Relaxed surfaces of Nb6Mn9Zr2Be2 (P-6m2)

Miller indices refer to the conventional cell with roughly a = 5.0 Å, c = 13.1 Å. A slab's termination, or an adsorbate's site, needn't be the most stable one. Unless it was free, the lattice is the bulk crystal's, which may come from another functional.

A (0001) slab (2 Be, 9 Mn, 6 Nb and 2 Zr atoms, net moment 2.8 μB), relaxed in r2SCAN with the first 7 atoms held:
19
Lattice="5.0097 0 0 -2.3859 4.4051 0 0 0 26.8516" pbc="T T F"
Zr 5.003 0.004 11.56
Be 0.065 2.945 12.039
Nb 2.558 1.46 12.622
Mn 0.029 1.475 14.041
Mn -1.143 3.665 14.041
Mn 1.341 3.677 14.041
Nb 2.558 1.46 15.459
Nb 2.551 1.465 7.725
Nb 0.176 2.879 7.664
Nb -2.363 4.392 8.583
Mn 2.509 0.009 10.028
Mn 3.811 2.195 10.028
Mn 1.3 2.21 10.07
Be 0.067 2.944 16.034
Zr -2.38 4.401 16.519
Mn 1.347 2.182 17.958
Mn -1.171 2.186 18.109
Mn 0.144 4.393 18.109
Nb -2.374 4.398 19.251

A (10-10) slab (6 Be, 27 Mn, 18 Nb and 6 Zr atoms, net moment 9.2 μB), relaxed in r2SCAN with the first 19 atoms held:
57
Lattice="5.0097 0 0 0 13.081 0 0 0 26.763" pbc="T T F"
Nb 2.391 1.229 11.916
Mn 4.898 2.513 11.905
Zr 2.379 4.06 11.909
Zr 2.379 9.021 11.909
Mn 4.898 10.568 11.905
Nb 2.391 11.852 11.916
Mn 1.103 6.541 12.641
Mn 3.629 6.541 12.653
Nb 4.862 0 13.388
Be 4.837 4.539 13.373
Be 4.837 8.542 13.373
Mn 1.076 2.542 14.116
Mn 3.576 2.513 14.126
Mn 1.076 10.539 14.116
Mn 3.576 10.568 14.126
Nb 2.298 0 14.844
Mn 4.801 6.541 14.843
Nb 2.32 5.122 14.858
Nb 2.32 7.959 14.858
Mn 2.554 2.494 7.416
Mn 2.554 10.587 7.416
Zr 0.085 4.07 7.558
Zr 0.085 9.011 7.558
Nb 0.031 1.241 7.674
Nb 0.031 11.84 7.674
Mn 3.726 6.541 8.242
Mn 1.23 6.541 8.311
Nb 2.474 0 8.916
Be 2.439 4.512 9.073
Be 2.439 8.569 9.073
Mn 1.199 2.497 9.701
Mn 3.697 2.541 9.731
Mn 3.697 10.54 9.731
Mn 1.199 10.584 9.701
Nb 4.917 0 10.443
Nb 4.927 5.08 10.414
Nb 4.927 8.001 10.414
Mn 2.426 6.541 10.469
Nb 4.78 1.236 16.334
Mn 2.272 2.523 16.324
Zr 4.773 4.08 16.315
Zr 4.773 9.001 16.315
Mn 2.272 10.558 16.324
Nb 4.78 11.846 16.334
Mn 1.014 6.541 16.985
Mn 3.465 6.541 17.032
Be 2.225 4.578 17.688
Be 2.225 8.503 17.688
Nb 2.273 0 17.773
Mn 3.458 2.55 18.584
Mn 0.946 2.567 18.635
Mn 0.946 10.514 18.635
Mn 3.458 10.531 18.584
Nb 4.735 0 18.941
Nb 4.571 5.261 19.065
Nb 4.571 7.82 19.065
Mn 2.07 6.541 19.309

A (10-11) slab (6 Be, 27 Mn, 18 Nb and 6 Zr atoms, net moment 8.3 μB), relaxed in r2SCAN with the first 19 atoms held:
57
Lattice="5.0097 0 0 -2.3859 13.8028 0 0 0 26.1444" pbc="T T F"
Be -0.173 2.43 11.729
Mn 1.103 4.56 11.675
Mn 3.629 4.556 11.686
Nb -0.088 11.461 11.675
Mn 1.076 0.3 11.797
Mn 3.576 0.27 11.796
Zr 2.379 7.145 11.772
Mn -0.111 8.612 12.262
Nb 2.391 9.825 12.682
Be -0.173 6.223 13.007
Nb 2.32 2.509 13.323
Nb 2.391 12.155 13.467
Mn -0.208 3.858 13.761
Mn -0.111 13.375 13.866
Nb 2.32 5.197 14.228
Mn 1.076 7.878 14.349
Zr 4.765 1.037 14.364
Mn 3.576 7.903 14.367
Nb -0.147 10.52 14.47
Mn 3.754 5.902 7.485
Mn 1.22 1.725 7.575
Mn 3.69 1.801 7.566
Mn 1.232 5.949 7.575
Zr 0.032 8.548 7.629
Nb 2.498 12.903 7.821
Be 2.406 3.83 7.897
Mn 2.526 10.097 7.986
Nb 0.032 11.195 8.563
Be 2.471 7.637 8.892
Nb -0.073 3.881 9.1
Nb -0.01 13.504 9.329
Mn -0.155 0.967 9.639
Mn 2.436 5.303 9.644
Nb -0.08 6.641 10.026
Zr 2.351 2.431 10.22
Mn -1.305 9.28 10.161
Mn 1.198 9.295 10.162
Nb 2.473 11.905 10.314
Mn 0.998 3.137 15.816
Nb 2.305 10.085 15.839
Be 2.198 1.022 15.939
Mn 3.485 3.144 15.873
Zr -0.225 5.741 15.93
Mn -1.44 12.688 15.996
Mn 1.072 12.718 15.993
Mn 2.321 7.235 16.505
Nb -0.207 8.487 16.827
Be 2.223 4.829 17.018
Nb 4.676 1.087 17.367
Nb -0.239 10.791 17.588
Mn 2.053 2.512 18.016
Nb -0.53 3.728 18.194
Mn 2.294 11.928 18.198
Nb 2.315 9.044 18.342
Zr -0.257 13.499 18.476
Mn 3.511 6.312 18.557
Mn 0.974 6.36 18.576

A (10-13) slab (8 Be, 36 Mn, 24 Nb and 8 Zr atoms, net moment 8.5 μB), relaxed in r2SCAN with the first 27 atoms held:
76
Lattice="5.0097 0 0 -2.148 18.5945 0 0 0 27.1667" pbc="T T F"
Mn 0.029 14.852 11.367
Nb 2.391 6.934 11.732
Be 0.065 17.305 11.756
Nb -0.147 5.023 11.893
Be 2.451 11.358 12.01
Mn 2.274 1.179 12.163
Nb 2.558 15.839 12.386
Mn -0.111 7.845 12.636
Nb 2.298 3.988 12.918
Mn -1.283 13.286 12.918
Mn 1.243 13.277 12.926
Nb -0.233 2.074 13.083
Nb -0.065 10.713 13.469
Zr 2.379 8.931 13.738
Mn -1.196 18.195 13.725
Mn 1.314 18.181 13.698
Mn 1.076 6.294 14.213
Mn 3.576 6.267 14.198
Zr -0.007 15.552 14.165
Mn 2.415 11.721 14.466
Nb -0.233 3.804 14.831
Be 2.451 14.174 14.855
Nb 2.239 1.893 14.992
Be -0.173 8.227 15.109
Mn 2.512 16.642 15.262
Nb -0.065 12.708 15.485
Mn 2.274 4.714 15.735
Mn 3.705 5.984 7.537
Mn 1.194 6.167 7.599
Zr 2.37 15.089 7.746
Mn -1.086 12.506 7.981
Mn 1.378 12.485 8.036
Zr 2.361 3.096 8.057
Mn 2.712 18.123 8.213
Nb 0.041 9.71 8.65
Be 4.761 1.845 8.824
Mn -0.145 4.302 9.023
Nb 2.46 8.167 9.01
Be 0.038 14.365 9.035
Nb 2.37 0.413 9.35
Mn 2.536 10.88 9.483
Mn -1.131 16.401 9.805
Mn 1.32 16.445 9.753
Nb -0.137 7.128 9.947
Nb 2.356 5.157 9.954
Nb 2.57 13.841 10.319
Mn 1.081 2.706 10.611
Mn 3.574 2.754 10.646
Zr 0.009 11.989 10.624
Zr 4.768 0.1 11.078
Mn 1.178 9.402 11.113
Mn 3.711 9.421 11.16
Nb 4.685 0.832 16.034
Mn 1.108 10.165 15.992
Mn 3.629 10.168 16
Nb -0.01 17.551 16.165
Nb 2.31 7.627 16.598
Zr -0.248 5.79 16.832
Mn -1.282 15.027 16.757
Mn 1.207 15.044 16.819
Mn 3.443 3.155 17.286
Zr 2.355 12.442 17.328
Mn 0.956 3.156 17.368
Mn -0.208 8.641 17.629
Be -0.116 11.12 17.777
Nb 2.504 17.335 17.913
Nb 2.062 0.755 17.957
Be 2.288 5.127 18.12
Nb 2.234 9.614 18.367
Mn -0.167 13.547 18.52
Mn 4.601 1.463 18.906
Nb -0.106 16.443 18.89
Nb 2.281 14.879 19.126
Mn 3.427 6.945 19.188
Mn 0.969 6.955 19.156
Nb 0.116 4.361 19.297

A (10-14) slab (8 Be, 36 Mn, 24 Nb and 8 Zr atoms, net moment 10.1 μB), relaxed in r2SCAN with the first 28 atoms held:
76
Lattice="5.0097 0 0 0.4758 21.9452 0 0 0 25.3412" pbc="T T F"
Nb 2.391 3.525 11.163
Nb 4.921 5.444 11.27
Mn 2.653 16.417 11.269
Mn 1.076 0.976 11.42
Mn 3.576 0.986 11.449
Be 5.075 12.868 11.411
Mn 2.512 9.302 11.536
Zr 5.241 20.252 11.512
Be 2.689 18.791 12
Nb 5.182 17.251 12.417
Mn 1.341 14.648 12.582
Mn 3.867 14.638 12.59
Zr 5.003 10.221 12.78
Nb 2.558 12.023 12.765
Mn 2.75 21.177 12.752
Mn 1.19 7.519 12.859
Mn 3.699 7.543 12.877
Nb 4.862 3.076 13.027
Nb 2.391 4.991 13.137
Nb 5.253 21.933 13.789
Nb 2.298 1.907 13.896
Mn 5.039 12.88 13.895
Be 2.451 9.331 14.037
Mn 3.937 19.384 14.046
Zr 2.617 16.715 14.138
Mn 1.428 19.394 14.075
Mn 4.898 5.765 14.161
Be 5.075 15.254 14.625
Mn 2.548 6.585 7.434
Mn 1.555 14.6 7.614
Zr 5.283 17.28 7.595
Mn 4.026 14.603 7.658
Nb 2.791 19.05 7.807
Nb 2.646 11.812 7.93
Nb 5.113 10.032 7.974
Nb 5.078 7.086 8.53
Mn 5.263 20.039 8.511
Mn 3.701 4.54 8.791
Mn 1.217 4.592 8.78
Nb 2.509 9.08 8.806
Mn 5.164 12.72 8.801
Be 2.719 16.449 8.803
Zr 2.399 1.735 8.947
Be 4.774 0.3 9.546
Nb 2.785 20.767 9.865
Mn 1.487 18.179 9.996
Mn 4.026 18.155 9.965
Mn 4.883 2.748 10.111
Zr 2.625 13.728 10.141
Nb 5.191 15.592 10.085
Mn 1.301 11.087 10.302
Mn 3.802 11.086 10.262
Nb 2.471 6.667 10.364
Nb 5.017 8.535 10.534
Nb 2.535 13.723 15.061
Mn 1.251 11.142 15.16
Mn 3.719 11.155 15.155
Zr 2.359 6.686 15.428
Nb 4.949 8.55 15.382
Mn 1.074 3.975 15.514
Mn 3.592 3.96 15.545
Mn 5.123 17.718 15.5
Nb 2.75 21.411 15.512
Nb 4.704 1.436 15.776
Nb 2.587 18.648 16.378
Nb 5.137 20.414 16.351
Be 4.845 6.026 16.452
Mn 2.456 9.415 16.554
Mn 1.259 15.809 16.674
Mn 3.718 15.799 16.676
Zr 4.997 13.136 16.796
Mn 2.227 1.958 16.854
Be 2.504 11.761 17.046
Nb 4.965 10.328 17.437
Mn 1 7.637 17.816
Mn 3.581 7.689 17.877
